Relaxed crystal structures

FeSi3P5 (P63/mmc), relaxed in r2SCAN+rVV10:
{"group": "P6_3/mmc", "cell": {"a": 3.632, "c": 26.174}, "sites": [["Fe", "2b", 0, 0, 0.25], ["Si", "2a", 0, 0, 0], ["Si", "4f", "1/3", "2/3", 0.6287], ["P", "2c", "1/3", "2/3", 0.25], ["P", "4e", 0, 0, 0.1648], ["P", "4f", "1/3", "2/3", 0.5449]]}

FeSi3P5 (P1), relaxed in r2SCAN+rVV10:
{"group": "P1", "cell": {"a": 4.858, "b": 5.519, "c": 6.203, "alpha": 79.73, "beta": 64.53, "gamma": 70.92}, "sites": [["Fe", "1a", 0, 0, 0], ["Si", "1a", 0.7551, 0.403, 0.901], ["Si", "1a", 0.0891, 0.2252, 0.2266], ["Si", "1a", 0.3224, 0.6557, 0.4386], ["P", "1a", 0.4521, 0.0258, 0.6992], ["P", "1a", 0.2338, 0.6003, 0.1275], ["P", "1a", 0.8908, 0.7816, 0.7778], ["P", "1a", 0.5289, 0.9872, 0.3141], ["P", "1a", 0.6561, 0.3553, 0.5777]]}

FeSi3P5 (P1), relaxed in r2SCAN+rVV10:
{"group": "P1", "cell": {"a": 4.833, "b": 5.464, "c": 45.708, "alpha": 90.4, "beta": 87.44, "gamma": 70.46}, "sites": [["Fe", "1a", 0, 0, 0], ["P", "1a", 0.6978, 0.3913, 0.985], ["Si", "1a", 0.203, 0.2331, 0.0273], ["P", "1a", 0.3379, 0.9905, 0.9634], ["Si", "1a", 0.532, 0.6845, 0.053], ["P", "1a", 0.2948, 0.6045, 0.0145], ["P", "1a", 0.8016, 0.7429, 0.969], ["P", "1a", 0.681, 0.005, 0.0382], ["P", "1a", 0.4217, 0.3433, 0.9486], ["Fe", "1a", 0.4651, 0.064, 0.1236], ["Si", "1a", 0.1826, 0.4573, 0.1096], ["Si", "1a", 0.6681, 0.3035, 0.1504], ["Si", "1a", 0.7792, 0.0713, 0.0863], ["Si", "1a", 0.995, 0.7572, 0.1769], ["P", "1a", 0.7672, 0.6752, 0.1381], ["P", "1a", 0.2611, 0.8301, 0.0949], ["P", "1a", 0.1436, 0.0772, 0.1618], ["P", "1a", 0.9362, 0.3932, 0.0701], ["Fe", "1a", 0.9292, 0.1368, 0.2472], ["Si", "1a", 0.6466, 0.5298, 0.2331], ["Si", "1a", 0.1327, 0.3776, 0.2738], ["Si", "1a", 0.2438, 0.1443, 0.2098], ["Si", "1a", 0.4565, 0.829, 0.301], ["P", "1a", 0.232, 0.7487, 0.2617], ["P", "1a", 0.7249, 0.9028, 0.2187], ["P", "1a", 0.6058, 0.1505, 0.2856], ["P", "1a", 0.4012, 0.4653, 0.1934], ["Fe", "1a", 0.3715, 0.2345, 0.3698], ["P", "1a", 0.0692, 0.6202, 0.358], ["P", "1a", 0.59, 0.4686, 0.3972], ["Si", "1a", 0.7023, 0.221, 0.3332], ["P", "1a", 0.6961, 0.8389, 0.3882], ["P", "1a", 0.1802, 0.9774, 0.3428], ["P", "1a", 0.0454, 0.1945, 0.4059], ["P", "1a", 0.8678, 0.5387, 0.3171], ["Fe", "1a", 0.8269, 0.3125, 0.4858], ["P", "1a", 0.5273, 0.7044, 0.4705], ["Si", "1a", 0.0311, 0.5455, 0.5129], ["P", "1a", 0.1602, 0.3065, 0.4497], ["Si", "1a", 0.3594, 0.9977, 0.5386], ["P", "1a", 0.1236, 0.9169, 0.5], ["P", "1a", 0.6273, 0.0573, 0.4544], ["P", "1a", 0.5087, 0.3181, 0.5238], ["P", "1a", 0.2556, 0.6551, 0.4341], ["Fe", "1a", 0.2933, 0.3776, 0.6091], ["Si", "1a", 0.0107, 0.7708, 0.5952], ["Si", "1a", 0.4963, 0.6171, 0.636], ["Si", "1a", 0.6074, 0.3847, 0.5718], ["Si", "1a", 0.8232, 0.0707, 0.6625], ["P", "1a", 0.5954, 0.9888, 0.6237], ["P", "1a", 0.0891, 0.1435, 0.5805], ["P", "1a", 0.9718, 0.3908, 0.6474], ["P", "1a", 0.7641, 0.7069, 0.5556], ["Fe", "1a", 0.7573, 0.4506, 0.7327], ["Si", "1a", 0.4745, 0.8434, 0.7187], ["Si", "1a", 0.9602, 0.6902, 0.7596], ["Si", "1a", 0.0719, 0.458, 0.6954], ["Si", "1a", 0.2853, 0.1439, 0.7862], ["P", "1a", 0.0592, 0.0615, 0.7473], ["P", "1a", 0.5529, 0.2165, 0.7042], ["P", "1a", 0.4359, 0.4627, 0.7709], ["P", "1a", 0.2295, 0.7789, 0.679], ["Fe", "1a", 0.2206, 0.5262, 0.8562], ["Si", "1a", 0.9332, 0.9183, 0.8422], ["P", "1a", 0.4273, 0.7629, 0.8832], ["Si", "1a", 0.5354, 0.5304, 0.8187], ["Si", "1a", 0.7751, 0.2079, 0.9109], ["P", "1a", 0.5243, 0.1356, 0.8719], ["P", "1a", 0.0167, 0.2901, 0.8281], ["P", "1a", 0.8867, 0.554, 0.8951], ["P", "1a", 0.6921, 0.8519, 0.8025], ["P", "1a", 0.1364, 0.8445, 0.9248]]}

FeSi3P5 (P1), relaxed in r2SCAN+rVV10:
{"group": "P1", "cell": {"a": 4.694, "b": 5.237, "c": 12.918, "alpha": 83.47, "beta": 85.18, "gamma": 73.28}, "sites": [["Fe", "1a", 0.095, 0.824, 0.173], ["P", "1a", 0.7789, 0.2196, 0.1189], ["P", "1a", 0.3089, 0.0223, 0.2757], ["P", "1a", 0.4269, 0.8533, 0.03], ["Si", "1a", 0.3978, 0.4223, 0.2274], ["Si", "1a", 0.8969, 0.6003, 0.0752], ["P", "1a", 0.7812, 0.7866, 0.3105], ["P", "1a", 0.6081, 0.4474, 0.3791], ["Si", "1a", 0.9601, 0.0529, 0.4083], ["Fe", "1a", 0.9451, 0.2372, 0.8224], ["P", "1a", 0.2476, 0.8381, 0.8776], ["P", "1a", 0.7326, 1.0373, 0.7211], ["Si", "1a", 0.6006, 0.2082, 0.9614], ["Si", "1a", 0.6374, 0.6367, 0.7687], ["P", "1a", 0.1305, 0.4632, 0.9232], ["P", "1a", 0.2615, 0.2722, 0.6838], ["P", "1a", 0.4341, 0.6127, 0.6164], ["Si", "1a", 0.0791, 1.0047, 0.5871]]}

FeSi2P4 (Cm), relaxed in r2SCAN+rVV10:
{"group": "Cm", "cell": {"a": 6.402, "b": 7.058, "c": 5.326, "beta": 117.69}, "sites": [["Fe", "2a", 0, 0, 0], ["Si", "4b", 0.0692, 0.2104, 0.3471], ["P", "2a", 0.4172, 0, 0.1495], ["P", "2a", 0.6047, 0, 0.8766], ["P", "4b", 0.4394, 0.2793, 0.6718]]}

FeSi3P5 (P1), relaxed in r2SCAN+rVV10:
{"group": "P1", "cell": {"a": 4.753, "b": 5.339, "c": 23.413, "alpha": 92.23, "beta": 85.65, "gamma": 72.56}, "sites": [["Fe", "1a", 0, 0, 0], ["Si", "1a", 0.8525, 0.3022, 0.138], ["Fe", "1a", 0.7302, 0.5863, 0.2796], ["Fe", "1a", 0.1459, 0.7086, 0.5228], ["Si", "1a", 0.9908, 1.0157, 0.6657], ["Fe", "1a", 0.8655, 0.2821, 0.8077], ["Si", "1a", 0.3448, 0.9855, 0.9211], ["P", "1a", 0.807, 0.747, 0.9437], ["Si", "1a", 0.704, 0.3799, 0.9679], ["P", "1a", 0.2888, 0.623, 0.0276], ["P", "1a", 0.1801, 0.2498, 0.0539], ["P", "1a", 0.6571, 0.052, 0.071], ["P", "1a", 0.5274, 0.7056, 0.1034], ["P", "1a", 0.1776, 0.8955, 0.1725], ["P", "1a", 0.0554, 0.5503, 0.205], ["P", "1a", 0.5317, 0.3496, 0.222], ["Si", "1a", 0.4441, 0.9667, 0.2489], ["P", "1a", 1.0276, 0.2026, 0.3076], ["Si", "1a", 0.9216, 0.837, 0.3341], ["P", "1a", 0.3931, 0.6182, 0.3555], ["Si", "1a", 0.238, 0.2956, 0.3854], ["P", "1a", 0.6416, 1.0208, 0.4176], ["Si", "1a", 0.4755, 0.6986, 0.4495], ["P", "1a", 0.9511, 0.4652, 0.4673], ["Si", "1a", 0.8611, 0.0962, 0.4975], ["P", "1a", 0.4367, 0.3278, 0.5552], ["P", "1a", 0.3353, 0.9544, 0.5809], ["P", "1a", 0.8059, 0.7546, 0.5985], ["Si", "1a", 0.6744, 0.4087, 0.6318], ["P", "1a", 0.3109, 0.5989, 0.7015], ["P", "1a", 0.1937, 0.2501, 0.7337], ["P", "1a", 0.6703, 0.0462, 0.7493], ["Si", "1a", 0.5821, 0.665, 0.7771], ["P", "1a", 0.1775, 0.9045, 0.8357], ["Si", "1a", 0.0544, 0.5459, 0.8597], ["P", "1a", 0.5118, 0.3124, 0.885]]}

FeSi2P4 (Pnnm), relaxed in r2SCAN+rVV10:
{"group": "Pnnm", "cell": {"a": 4.757, "b": 12.931, "c": 3.575}, "sites": [["Fe", "2b", 0, 0, 0.5], ["P", "4g", 0.2826, 0.039, 0], ["Si", "4g", 0.5354, 0.1845, 0], ["P", "4g", 0.3241, 0.3403, 0]]}

FeSi3P5 (P1), relaxed in r2SCAN+rVV10:
{"group": "P1", "cell": {"a": 4.752, "b": 5.34, "c": 46.922, "alpha": 92.4, "beta": 85.85, "gamma": 72.5}, "sites": [["Fe", "1a", 0, 0, 0], ["Si", "1a", 0.8458, 0.3085, 0.0706], ["Fe", "1a", 0.7253, 0.5758, 0.142], ["Fe", "1a", 0.1438, 0.7021, 0.2635], ["Si", "1a", -0.0103, 0.0106, 0.334], ["Fe", "1a", 0.8693, 0.2778, 0.4055], ["Fe", "1a", 0.2876, 0.4041, 0.5269], ["Si", "1a", 0.1338, 0.7117, 0.5974], ["Fe", "1a", 0.0125, -0.0168, 0.6686], ["Fe", "1a", 0.8533, 0.2997, 0.7371], ["Si", "1a", 0.7031, 0.608, 0.8073], ["Fe", "1a", 0.5815, 0.874, 0.8786], ["Si", "1a", 0.715, 0.3865, 0.9867], ["P", "1a", 0.2916, 0.6192, 0.0157], ["P", "1a", 0.19, 0.246, 0.0286], ["P", "1a", 0.6613, 0.0465, 0.0375], ["Si", "1a", 0.5298, 0.7009, 0.0539], ["P", "1a", 0.1669, 0.8909, 0.0889], ["P", "1a", 0.0517, 0.5425, 0.1048], ["P", "1a", 0.5266, 0.3387, 0.1127], ["Si", "1a", 0.4383, 0.9568, 0.1263], ["P", "1a", 0.0233, 0.1935, 0.1558], ["Si", "1a", 0.9176, 0.8277, 0.1688], ["P", "1a", 0.3894, 0.6086, 0.1796], ["Si", "1a", 0.2332, 0.2874, 0.1945], ["P", "1a", 0.6374, 0.0121, 0.2106], ["Si", "1a", 0.4719, 0.6904, 0.2264], ["P", "1a", 0.9481, 0.4576, 0.2355], ["Si", "1a", 0.8588, 0.0885, 0.2502], ["P", "1a", 0.4354, 0.3213, 0.2792], ["P", "1a", 0.3338, 0.9481, 0.2921], ["P", "1a", 0.8052, 0.7486, 0.3009], ["Si", "1a", 0.6737, 0.403, 0.3174], ["P", "1a", 0.3108, 0.593, 0.3524], ["P", "1a", 0.1956, 0.2445, 0.3683], ["P", "1a", 0.6705, 0.0407, 0.3761], ["Si", "1a", 0.5823, 0.6589, 0.3898], ["P", "1a", 0.1672, 0.8955, 0.4193], ["Si", "1a", 0.0615, 0.5297, 0.4322], ["P", "1a", 0.5333, 0.3106, 0.4431], ["Si", "1a", 0.3771, -0.0106, 0.458], ["P", "1a", 0.7812, 0.7141, 0.4741], ["Si", "1a", 0.6158, 0.3923, 0.4899], ["P", "1a", 0.092, 0.1596, 0.4989], ["Si", "1a", 1.0026, 0.7907, 0.5137], ["P", "1a", 0.5791, 0.0237, 0.5428], ["P", "1a", 0.4773, 0.6501, 0.5555], ["P", "1a", 0.9489, 0.4506, 0.5643], ["Si", "1a", 0.8179, 0.1057, 0.581], ["P", "1a", 0.4523, 0.2957, 0.6158], ["P", "1a", 0.3411, 0.9455, 0.6314], ["P", "1a", 0.8142, 0.7436, 0.6397], ["Si", "1a", 0.7193, 0.3632, 0.6533], ["P", "1a", 0.3075, 0.6049, 0.6839], ["P", "1a", 0.188, 0.2436, 0.6984], ["P", "1a", 0.6688, 0.0452, 0.7064], ["P", "1a", 0.5542, 0.681, 0.7213], ["P", "1a", 0.1505, 0.9168, 0.7518], ["P", "1a", 0.0496, 0.5452, 0.7654], ["P", "1a", 0.5185, 0.3467, 0.7746], ["Si", "1a", 0.3899, 0.9987, 0.7902], ["P", "1a", 0.0237, 0.1872, 0.8251], ["P", "1a", 0.9082, 0.8407, 0.8415], ["P", "1a", 0.3832, 0.6368, 0.8493], ["Si", "1a", 0.295, 0.2542, 0.8627], ["P", "1a", 0.8796, 0.4911, 0.8922], ["Si", "1a", 0.7738, 0.1258, 0.9053], ["P", "1a", 0.2456, 0.9067, 0.9162], ["Si", "1a", 0.0896, 0.5852, 0.931], ["P", "1a", 0.4936, 0.3101, 0.9472], ["Si", "1a", 0.3281, 0.9884, 0.963], ["P", "1a", 0.8044, 0.7555, 0.972]]}

FeSi3P5 (P1), relaxed in r2SCAN+rVV10:
{"group": "P1", "cell": {"a": 4.867, "b": 5.46, "c": 34.425, "alpha": 90.97, "beta": 86.83, "gamma": 70.28}, "sites": [["Fe", "1a", 0, 0, 0], ["P", "1a", 0.7026, 0.3856, 0.9751], ["P", "1a", 0.1971, 0.2327, 0.0328], ["P", "1a", 0.3426, 0.9685, 0.9482], ["Si", "1a", 0.5214, 0.6847, 0.066], ["P", "1a", 0.2944, 0.5972, 0.0146], ["P", "1a", 0.7987, 0.7466, 0.9576], ["P", "1a", 0.6697, 0.0069, 0.0467], ["P", "1a", 0.4205, 0.3173, 0.9277], ["Fe", "1a", 0.448, 0.0762, 0.1598], ["Si", "1a", 0.1679, 0.4679, 0.1415], ["Si", "1a", 0.6466, 0.3186, 0.1955], ["Si", "1a", 0.7659, 0.0812, 0.1105], ["Si", "1a", 0.9705, 0.7745, 0.2305], ["P", "1a", 0.7473, 0.6881, 0.1791], ["P", "1a", 0.2484, 0.8379, 0.1218], ["P", "1a", 0.1201, 0.0932, 0.2105], ["P", "1a", 0.9283, 0.4009, 0.0887], ["Fe", "1a", 0.8949, 0.1627, 0.3237], ["Si", "1a", 0.6133, 0.5542, 0.3052], ["Si", "1a", 0.0938, 0.4054, 0.3594], ["Si", "1a", 0.2147, 0.1656, 0.2743], ["Si", "1a", 0.4175, 0.8619, 0.3945], ["P", "1a", 0.1948, 0.7754, 0.3431], ["P", "1a", 0.6937, 0.9254, 0.286], ["P", "1a", 0.5673, 0.1805, 0.3745], ["P", "1a", 0.3732, 0.4854, 0.2526], ["Fe", "1a", 0.342, 0.2501, 0.4878], ["Si", "1a", 0.0603, 0.6413, 0.4691], ["Si", "1a", 0.541, 0.4926, 0.5233], ["Si", "1a", 0.6617, 0.2528, 0.4382], ["Si", "1a", 0.8645, 0.9493, 0.5585], ["P", "1a", 0.6419, 0.8626, 0.5071], ["P", "1a", 0.1407, 0.0127, 0.45], ["P", "1a", 0.0143, 0.2679, 0.5385], ["P", "1a", 0.8204, 0.5723, 0.4165], ["Fe", "1a", 0.7886, 0.3379, 0.6518], ["Si", "1a", 0.5071, 0.7287, 0.633], ["Si", "1a", -0.0112, 0.5804, 0.6874], ["Si", "1a", 0.1086, 0.3408, 0.6022], ["Si", "1a", 0.3067, 0.0364, 0.7226], ["P", "1a", 0.0886, 0.9498, 0.6708], ["P", "1a", 0.5877, 0.1003, 0.6139], ["P", "1a", 0.4608, 0.3546, 0.7025], ["P", "1a", 0.2678, 0.6597, 0.5804], ["Fe", "1a", 0.2108, 0.4294, 0.8131], ["P", "1a", 0.9319, 0.8212, 0.7968], ["P", "1a", 0.416, 0.682, 0.8535], ["Si", "1a", 0.5449, 0.4281, 0.7664], ["P", "1a", 0.7901, 0.1083, 0.8834], ["P", "1a", 0.5102, 0.043, 0.8355], ["P", "1a", 0.0237, 0.1855, 0.7778], ["P", "1a", 0.8701, 0.4589, 0.8645], ["P", "1a", 0.7101, 0.7447, 0.745]]}

FeSi3P5 (P1), relaxed in r2SCAN+rVV10:
{"group": "P1", "cell": {"a": 8.148, "b": 10.324, "c": 15.625, "alpha": 94.3, "beta": 89.14, "gamma": 59.85}, "sites": [["Fe", "1a", 0, 0, 0], ["Fe", "1a", 0.3315, 0.3334, -0.0003], ["Fe", "1a", 0.6658, 0.6666, 0.0001], ["Si", "1a", 0.9367, 0.2248, 0.9601], ["Si", "1a", 0.2712, 0.5564, 0.9601], ["Si", "1a", 0.6053, 0.8899, 0.9596], ["P", "1a", 0.0689, 0.7746, 0.0481], ["P", "1a", 0.3997, 0.1089, 0.0458], ["P", "1a", 0.7313, 0.4432, 0.0476], ["P", "1a", 0.2083, 0.0167, 0.0853], ["P", "1a", 0.5312, 0.3617, 0.0914], ["P", "1a", 0.878, 0.6837, 0.0842], ["P", "1a", 0.786, 0.1327, 0.1104], ["P", "1a", 0.1306, 0.4646, 0.1167], ["P", "1a", 0.4526, 0.7899, 0.1123], ["Si", "1a", -0.005, 0.1591, 0.2074], ["Fe", "1a", 0.3334, 0.478, 0.2124], ["Si", "1a", 0.6625, 0.8239, 0.2057], ["Si", "1a", 0.9221, 0.3951, 0.1603], ["Si", "1a", 0.2612, 0.7011, 0.1633], ["Si", "1a", 0.5859, 0.0601, 0.1596], ["P", "1a", 0.0724, 0.9064, 0.2602], ["P", "1a", 0.4038, 0.2567, 0.258], ["P", "1a", 0.735, 0.5789, 0.2673], ["P", "1a", 0.2114, 0.1759, 0.3088], ["P", "1a", 0.5425, 0.4908, 0.2991], ["P", "1a", 0.888, 0.8232, 0.305], ["P", "1a", 0.7958, 0.2781, 0.336], ["P", "1a", 0.1266, 0.5951, 0.3252], ["P", "1a", 0.449, 0.9487, 0.3295], ["Fe", "1a", 0.0055, 0.2949, 0.4226], ["Si", "1a", 0.3386, 0.6277, 0.4254], ["Si", "1a", 0.6708, 0.9657, 0.425], ["P", "1a", 0.9303, 0.5132, 0.3784], ["Si", "1a", 0.2549, 0.8673, 0.3753], ["Si", "1a", 0.593, 0.1991, 0.3717], ["P", "1a", 0.0767, 0.0667, 0.4736], ["P", "1a", 0.4098, 0.3835, 0.4765], ["P", "1a", 0.7496, 0.7121, 0.4736], ["P", "1a", 0.2074, 0.3091, 0.5192], ["P", "1a", 0.5551, 0.6384, 0.5244], ["P", "1a", 0.8859, 0.9827, 0.5239], ["P", "1a", 0.8063, 0.4098, 0.5435], ["P", "1a", 0.1319, 0.7534, 0.5481], ["P", "1a", 0.4634, 0.0858, 0.5487], ["Fe", "1a", 0.0115, 0.4305, 0.6358], ["Fe", "1a", 0.3449, 0.7644, 0.6351], ["Fe", "1a", 0.6773, 0.0985, 0.6354], ["Si", "1a", 0.9484, 0.652, 0.589], ["Si", "1a", 0.2784, 0.9878, 0.5878], ["Si", "1a", 0.6137, 0.3214, 0.589], ["P", "1a", 0.0816, 0.2046, 0.6765], ["P", "1a", 0.4155, 0.5376, 0.6771], ["P", "1a", 0.748, 0.871, 0.6758], ["Si", "1a", 0.2231, 0.4507, 0.7156], ["Si", "1a", 0.5565, 0.7843, 0.7157], ["Si", "1a", 0.8897, 0.1179, 0.7158], ["P", "1a", 0.7981, 0.554, 0.7481], ["P", "1a", 0.1317, 0.8871, 0.748], ["P", "1a", 0.4646, 0.2205, 0.7484], ["Si", "1a", 0.5875, 0.499, 0.7931], ["Si", "1a", 0.921, 0.8313, 0.7922], ["Si", "1a", 0.2527, 0.1661, 0.7928], ["P", "1a", 0.0983, 0.6053, 0.8412], ["P", "1a", 0.4311, 0.9393, 0.8411], ["P", "1a", 0.7635, 0.2723, 0.8415], ["Si", "1a", 0.8803, 0.5535, 0.8885], ["Si", "1a", 0.2145, 0.8862, 0.8885], ["Si", "1a", 0.5465, 0.2198, 0.8889], ["P", "1a", 0.1195, 0.3176, 0.9158], ["P", "1a", 0.4538, 0.6501, 0.9159], ["P", "1a", 0.7879, 0.9831, 0.9152]]}

FeSi2P6 (P1), no spin, relaxed in r2SCAN+rVV10:
{"group": "P1", "cell": {"a": 4.799, "b": 5.381, "c": 23.355, "alpha": 93.96, "beta": 86.86, "gamma": 70.58}, "sites": [["Fe", "1a", 0, 0, 0], ["P", "1a", 0.7044, 0.3832, 0.9704], ["Si", "1a", 0.1956, 0.2511, 0.0539], ["P", "1a", 0.347, 0.9689, 0.9276], ["Si", "1a", 0.5134, 0.7148, 0.1062], ["P", "1a", 0.2921, 0.6163, 0.0289], ["P", "1a", 0.8126, 0.728, 0.939], ["P", "1a", 0.6685, 0.0305, 0.0761], ["P", "1a", 0.4339, 0.3178, 0.8993], ["Fe", "1a", 0.2557, 0.4479, 0.7149], ["Si", "1a", 0.9723, 0.8333, 0.6879], ["P", "1a", 0.4514, 0.7022, 0.7689], ["Si", "1a", 0.5803, 0.4304, 0.6409], ["Si", "1a", 0.7947, 0.1598, 0.824], ["P", "1a", 0.5536, 0.07, 0.7468], ["P", "1a", 0.0606, 0.197, 0.6592], ["P", "1a", 0.911, 0.4998, 0.7915], ["P", "1a", 0.7432, 0.7459, 0.6096], ["P", "1a", 0.1457, 0.7941, 0.8511], ["Fe", "1a", 0.4076, 0.1619, 0.2427], ["P", "1a", 0.1092, 0.5418, 0.2197], ["P", "1a", 0.6158, 0.4148, 0.2969], ["Si", "1a", 0.7485, 0.1271, 0.1704], ["P", "1a", 0.7274, 0.782, 0.2794], ["P", "1a", 0.2258, 0.8894, 0.189], ["P", "1a", 0.069, 0.1421, 0.3138], ["P", "1a", 0.9207, 0.4378, 0.1389], ["Fe", "1a", 0.8259, 0.3078, 0.4712], ["P", "1a", 0.5318, 0.6911, 0.4413], ["Si", "1a", 0.0219, 0.5577, 0.5252], ["P", "1a", 0.1703, 0.2814, 0.4001], ["Si", "1a", 0.3404, 0.0239, 0.5762], ["P", "1a", 0.1186, 0.9226, 0.4995], ["P", "1a", 0.6393, 0.0349, 0.4093], ["P", "1a", 0.497, 0.3366, 0.5465], ["P", "1a", 0.2684, 0.6252, 0.3696]]}

FeSi3P5 (P1), relaxed in r2SCAN+rVV10:
{"group": "P1", "cell": {"a": 4.757, "b": 5.968, "c": 10.95, "alpha": 78.46, "beta": 79.14, "gamma": 69.41}, "sites": [["Fe", "1a", 0, 0, 0], ["Fe", "1a", 0.2615, 0.818, 0.4851], ["Si", "1a", 0.1622, 0.3035, 0.0075], ["Si", "1a", 0.3804, 0.7403, 0.1008], ["Si", "1a", 0.5724, 0.1759, 0.697], ["Si", "1a", 0.7011, 0.6424, 0.7984], ["Si", "1a", 0.7576, 0.0419, 0.1934], ["Si", "1a", 0.9314, 0.4486, 0.3209], ["P", "1a", 0.0173, 0.8684, 0.6785], ["P", "1a", 0.0989, 0.5086, 0.4827], ["P", "1a", 0.2551, 0.9491, 0.8124], ["P", "1a", 0.3279, 0.3687, 0.172], ["P", "1a", 0.4268, 0.1203, 0.5093], ["P", "1a", 0.5184, 0.7698, 0.2884], ["P", "1a", 0.6293, 0.2758, 0.8888], ["P", "1a", 0.6431, 0.5486, 0.5986], ["P", "1a", 0.841, 0.6933, 0.9824], ["P", "1a", 0.8664, 0.0879, 0.3832]]}
